Relaxed surfaces of PbF3 (P2/c)

Miller indices refer to the conventional cell with roughly a = 7.0 Å, b = 5.2 Å, c = 7.7 Å, beta = 125.4°. A slab's termination, or an adsorbate's site, needn't be the most stable one. Unless it was free, the lattice is the bulk crystal's, which may come from another functional.

A (10-1) slab (24 F and 8 Pb atoms), relaxed in r2SCAN+rVV10 with the first 12 atoms held:
32
Lattice="5.1152 0 0 0 6.6554 0 0 0 27.1319" pbc="T T F"
F 0.925 4.818 11.516
Pb 5.059 3.029 11.926
Pb 2.729 6.357 11.926
F 0.925 1.24 12.336
F 3.525 2.064 12.96
F 4.098 4.707 13.362
F 1.018 3.371 13.77
F 1.59 6.013 14.172
F 4.19 0.182 14.796
Pb 2.386 1.721 15.206
Pb 0.056 5.048 15.206
F 4.19 3.26 15.616
F 1.085 6.39 7.334
F 1.107 2.507 7.448
F 3.694 2.355 8.173
Pb 0.167 1.072 8.643
Pb 2.301 4.332 8.577
F 4.044 6.03 8.778
F 1.575 0.042 9.845
F 1.039 2.76 9.999
F 4.191 1.351 10.556
F 3.557 4.029 10.791
F 1.559 4.048 16.341
F 0.924 0.071 16.576
F 4.076 5.317 17.133
F 3.54 1.38 17.287
F 1.072 2.047 18.353
Pb 4.948 0.35 18.489
Pb 2.814 3.745 18.555
F 1.421 5.723 18.959
F 4.008 5.57 19.684
F 4.03 1.687 19.797
